Relaxed structures: Pm-3m ZrIr3(100) on Pa-3 PdAs2(100)

5 cells of ZrIr3(100) on 2 of PdAs2(100), with [02-1] along [011]; the film is strained by −3.6% and −3.6% in the plane and +3.0% along its normal. The learned potential PET-MAD placed the film on the substrate, for up to three pairs of terminations. DFT then relaxed up to 6 Å on each side of the interface, with the rest of the substrate held and the rest of the film rigid, and the same atoms of each slab alone.

The interface (32 As, 45 Ir, 16 Pd and 15 Zr atoms), relaxed in r2SCAN+rVV10:
108
Lattice="6.01 6.01 0 -6.01 6.01 0 0 0 35.84" pbc="T T F"
As -0.776 0.868 6.756
As -2.233 3.872 6.754
As 3.777 3.872 6.754
As -0.776 6.878 6.756
Pd -0.045 3.07 7.507
Pd -2.961 6.071 7.509
Pd 3.049 6.071 7.509
Pd -0.045 9.08 7.507
As 2.318 2.389 7.982
As -5.325 5.396 7.982
As 0.685 5.396 7.982
As 2.318 8.399 7.982
As -0.708 2.295 9.738
As -2.297 5.301 9.742
As 3.713 5.301 9.742
As -0.708 8.305 9.738
Pd 2.995 2.997 10.41
Pd -6 6.003 10.412
Pd 0.01 6.003 10.412
Pd 2.995 9.007 10.41
As 0.71 3.709 11.092
As -3.713 6.715 11.094
As 2.297 6.715 11.094
As 0.71 9.719 11.092
As -2.3 3.681 12.717
As -0.68 6.666 12.745
As 5.33 6.676 12.729
As -2.298 9.691 12.7
Pd 0.006 2.986 13.404
Pd -3.002 5.976 13.401
Pd 3.006 5.98 13.38
Pd 0.006 8.983 13.404
As -3.692 8.272 14.046
As 2.324 8.271 14.077
As 0.676 5.285 14.2
As 0.686 11.281 14.153
As 3.703 5.234 15.648
As -0.695 2.27 15.687
As -2.364 5.263 15.75
As -0.71 8.282 15.703
Pd -2.992 8.989 16.287
Pd 3.05 8.956 16.346
Pd 5.901 6.025 16.449
Pd -0.156 6.04 16.577
As 2.328 6.664 17.04
As -3.761 6.784 17.113
As 0.67 3.624 17.347
As 0.655 9.638 17.349
Ir -1.178 4.24 18.892
Ir -1.184 10.264 18.934
Ir 0.014 1.795 18.958
Ir 2.49 3.046 18.982
Ir -4.771 5.469 18.975
Ir 1.26 5.493 18.98
Ir -2.242 6.625 18.97
Ir 3.714 6.669 19.001
Ir 0.037 7.828 18.986
Ir 2.482 9.069 19.013
Ir -1.732 2.45 20.982
Zr 0.648 3.635 20.975
Zr -2.955 4.864 20.988
Ir 3.042 4.852 20.978
Ir -0.526 6.031 21.013
Zr 5.482 6.016 21.039
Ir -4.14 7.267 20.964
Zr 1.874 7.265 20.995
Zr -1.731 8.455 20.986
Ir 0.66 9.65 20.972
Ir 0.063 1.845 23.029
Ir 2.463 3.05 23.018
Ir -1.138 4.248 23.034
Ir 1.266 5.443 23.039
Ir -4.743 5.452 23.031
Ir 3.668 6.648 23.03
Ir -2.348 6.657 23.024
Ir 0.06 7.849 23.03
Ir 2.466 9.059 23.022
Ir -1.137 10.249 23.035
Ir -1.739 2.442 25.084
Zr 0.664 3.645 25.052
Zr -2.942 4.847 25.052
Ir 3.069 4.846 25.084
Ir -0.537 6.049 25.084
Zr 5.472 6.049 25.052
Ir -4.143 7.25 25.084
Zr 1.866 7.251 25.052
Zr -1.74 8.453 25.052
Ir 0.665 9.655 25.084
Ir 0.067 1.839 27.098
Ir 2.47 3.043 27.1
Ir -1.136 4.245 27.1
Ir -4.742 5.447 27.1
Ir 1.269 5.445 27.098
Ir -2.337 6.647 27.098
Ir 3.672 6.649 27.1
Ir 0.066 7.851 27.1
Ir 2.471 9.051 27.098
Ir -1.135 10.253 27.098
Ir -1.736 2.439 29.068
Ir 3.072 4.844 29.068
Ir -0.534 6.046 29.068
Ir -4.14 7.248 29.068
Ir 0.668 9.652 29.068
Zr 0.666 3.644 29.163
Zr -2.94 4.846 29.163
Zr 5.474 6.048 29.163
Zr 1.868 7.25 29.163
Zr -1.738 8.452 29.163

The strained slab of Pm-3m ZrIr3(100) alone (45 Ir and 15 Zr atoms), relaxed in r2SCAN+rVV10:
60
Lattice="6.01 6.01 0 -6.01 6.01 0 0 0 24" pbc="T T F"
Ir 0.094 1.902 6.897
Ir 2.498 3.104 6.897
Ir -1.108 4.306 6.897
Ir -4.714 5.508 6.897
Ir 1.296 5.508 6.897
Ir -2.31 6.71 6.897
Ir 3.7 6.71 6.897
Ir 0.095 7.912 6.897
Ir 2.499 9.114 6.897
Ir -1.108 10.316 6.897
Ir -1.708 2.503 8.879
Zr 0.696 3.705 8.853
Zr -2.91 4.907 8.853
Ir 3.1 4.907 8.879
Ir -0.506 6.109 8.879
Zr 5.504 6.109 8.853
Ir -4.112 7.311 8.879
Zr 1.898 7.311 8.853
Zr -1.708 8.513 8.853
Ir 0.696 9.715 8.879
Ir 0.095 1.902 10.915
Ir 2.499 3.104 10.915
Ir -1.107 4.306 10.915
Ir -4.713 5.508 10.915
Ir 1.297 5.508 10.915
Ir -2.309 6.71 10.915
Ir 3.701 6.71 10.915
Ir 0.095 7.912 10.915
Ir 2.499 9.114 10.915
Ir -1.107 10.316 10.915
Zr 0.695 3.705 12.938
Zr -2.911 4.907 12.938
Zr 5.503 6.109 12.938
Zr 1.897 7.311 12.938
Zr -1.709 8.513 12.938
Ir -1.708 2.503 12.97
Ir 3.1 4.907 12.97
Ir -0.506 6.109 12.97
Ir -4.112 7.311 12.97
Ir 0.696 9.715 12.97
Ir 0.098 1.9 14.984
Ir 2.501 3.104 14.986
Ir -1.105 4.306 14.986
Ir -4.711 5.508 14.986
Ir 1.3 5.506 14.984
Ir -2.306 6.708 14.984
Ir 3.703 6.71 14.986
Ir 0.097 7.912 14.986
Ir 2.502 9.112 14.984
Ir -1.104 10.314 14.984
Ir -1.705 2.5 16.954
Zr 0.697 3.705 17.049
Zr -2.909 4.907 17.049
Ir 3.102 4.904 16.954
Ir -0.504 6.106 16.954
Zr 5.505 6.109 17.049
Ir -4.109 7.308 16.954
Zr 1.899 7.311 17.049
Zr -1.707 8.513 17.049
Ir 0.698 9.712 16.954

The interface (32 As, 45 Ir, 16 Pd and 15 Zr atoms), relaxed in r2SCAN+rVV10:
108
Lattice="6.01 6.01 0 -6.01 6.01 0 0 0 35.84" pbc="T T F"
As -0.776 0.868 6.724
As -2.233 3.872 6.723
As 3.777 3.872 6.723
As -0.776 6.878 6.724
Pd -0.045 3.07 7.475
Pd -2.961 6.071 7.477
Pd 3.049 6.071 7.477
Pd -0.045 9.08 7.475
As 2.318 2.389 7.95
As -5.325 5.396 7.95
As 0.685 5.396 7.95
As 2.318 8.399 7.95
As -0.708 2.295 9.707
As -2.297 5.301 9.71
As 3.713 5.301 9.71
As -0.708 8.305 9.707
Pd 2.995 2.997 10.378
Pd -6 6.003 10.38
Pd 0.01 6.003 10.38
Pd 2.995 9.007 10.378
As 0.71 3.709 11.061
As -3.713 6.715 11.062
As 2.297 6.715 11.062
As 0.71 9.719 11.061
As -0.693 0.71 12.686
As -2.319 3.72 12.688
As 3.673 3.705 12.674
As -0.704 6.716 12.678
Pd -0.027 9.018 13.346
Pd -0.012 3.02 13.386
Pd -3.008 6.018 13.369
Pd 2.999 6.01 13.354
As 2.297 8.31 14.045
As 2.284 2.301 14.057
As 0.667 5.33 14.08
As 0.681 11.307 14.054
As -0.799 8.348 15.646
As 3.679 5.302 15.669
As -0.703 2.361 15.761
As -2.329 5.354 15.785
Pd -2.972 3.075 16.353
Pd 2.954 3.062 16.381
Pd 5.908 6.016 16.369
Pd -0.089 6.152 16.431
As -3.929 6.801 16.901
As 2.373 6.858 16.946
As 0.593 9.721 17.038
As 0.755 4 17.12
Zr 4.572 4.923 18.912
Zr -0.28 2.394 19.036
Ir -1.306 4.898 18.963
Ir 2.172 3.691 19.099
Zr -3.698 3.763 19.142
Ir -4.932 6.131 19.051
Ir 3.351 7.316 19.11
Zr -2.452 7.377 19.054
Ir -0.116 8.585 19.133
Zr 0.98 6.13 19.179
Ir 1.627 1.91 21.073
Ir -1.959 3.118 21.097
Ir 0.406 4.305 21.109
Ir -3.154 5.546 21.085
Ir 2.842 5.515 21.091
Ir -0.777 6.742 21.131
Ir 5.229 6.711 21.074
Ir -1.981 9.148 21.072
Ir 0.414 10.362 21.079
Ir 1.633 7.951 21.153
Zr -0.175 2.517 23.149
Ir 2.222 3.723 23.146
Ir -4.978 6.132 23.146
Zr 2.233 9.752 23.148
Ir -1.375 4.933 23.161
Zr 4.633 4.929 23.154
Zr 1.032 6.123 23.151
Zr -2.582 7.342 23.152
Ir 3.43 7.334 23.158
Ir -0.17 8.538 23.16
Ir 1.629 1.925 25.188
Ir -1.978 3.127 25.188
Ir 0.426 4.328 25.188
Ir -3.18 5.53 25.188
Ir 2.831 5.531 25.188
Ir -0.775 6.733 25.188
Ir 5.234 6.732 25.188
Ir 1.628 7.934 25.188
Ir -1.978 9.136 25.188
Ir 0.427 10.339 25.188
Zr -0.174 2.527 27.196
Ir 2.229 3.728 27.225
Ir -1.377 4.93 27.225
Zr 4.634 4.931 27.196
Ir -4.983 6.132 27.225
Zr 1.028 6.133 27.196
Zr -2.578 7.335 27.196
Ir 3.431 7.334 27.225
Ir -0.175 8.536 27.225
Zr 2.23 9.739 27.196
Ir 1.63 1.923 29.171
Ir -1.976 3.125 29.171
Ir 0.428 4.329 29.17
Ir -3.178 5.53 29.17
Ir 2.832 5.529 29.171
Ir -0.774 6.731 29.171
Ir 5.236 6.733 29.17
Ir 1.63 7.935 29.17
Ir -1.976 9.137 29.17
Ir 0.428 10.337 29.171

The strained slab of Pm-3m ZrIr3(100) alone (45 Ir and 15 Zr atoms), relaxed in r2SCAN+rVV10:
60
Lattice="6.01 6.01 0 -6.01 6.01 0 0 0 24" pbc="T T F"
Zr -0.195 2.604 6.843
Zr -3.801 3.806 6.843
Zr 4.613 5.008 6.843
Zr 1.007 6.21 6.843
Zr -2.599 7.412 6.843
Ir 2.209 3.806 7.03
Ir -1.397 5.008 7.03
Ir -5.003 6.21 7.03
Ir 3.411 7.412 7.03
Ir -0.195 8.614 7.03
Ir -0.796 0.801 8.986
Ir 1.608 2.003 8.986
Ir -1.998 3.205 8.986
Ir 0.406 4.407 8.986
Ir -3.2 5.609 8.986
Ir 2.81 5.609 8.986
Ir -0.796 6.811 8.986
Ir 1.608 8.013 8.986
Ir -1.998 9.215 8.986
Ir 0.406 10.417 8.986
Zr -0.195 2.604 11.014
Zr -3.801 3.806 11.014
Ir 2.209 3.806 11.033
Ir -1.397 5.008 11.033
Zr 4.613 5.008 11.014
Ir -5.003 6.21 11.033
Zr 1.007 6.21 11.014
Zr -2.599 7.412 11.014
Ir 3.411 7.412 11.033
Ir -0.195 8.614 11.033
Ir -0.796 0.801 13.065
Ir 1.608 2.003 13.065
Ir -1.998 3.205 13.065
Ir 0.406 4.407 13.065
Ir -3.2 5.609 13.065
Ir 2.81 5.609 13.065
Ir -0.796 6.811 13.065
Ir 1.608 8.013 13.065
Ir -1.998 9.215 13.065
Ir 0.406 10.417 13.065
Zr -0.194 2.605 15.073
Zr -3.8 3.807 15.073
Ir 2.209 3.807 15.103
Ir -1.397 5.009 15.103
Zr 4.614 5.009 15.073
Ir -5.003 6.211 15.103
Zr 1.008 6.211 15.073
Zr -2.598 7.413 15.073
Ir 3.411 7.413 15.103
Ir -0.195 8.615 15.103
Ir -0.794 0.801 17.047
Ir 1.61 2.002 17.049
Ir -1.996 3.204 17.049
Ir 0.408 4.407 17.047
Ir -3.198 5.609 17.047
Ir 2.812 5.608 17.049
Ir -0.794 6.81 17.049
Ir 1.61 8.013 17.047
Ir -1.996 9.215 17.047
Ir 0.408 10.416 17.049
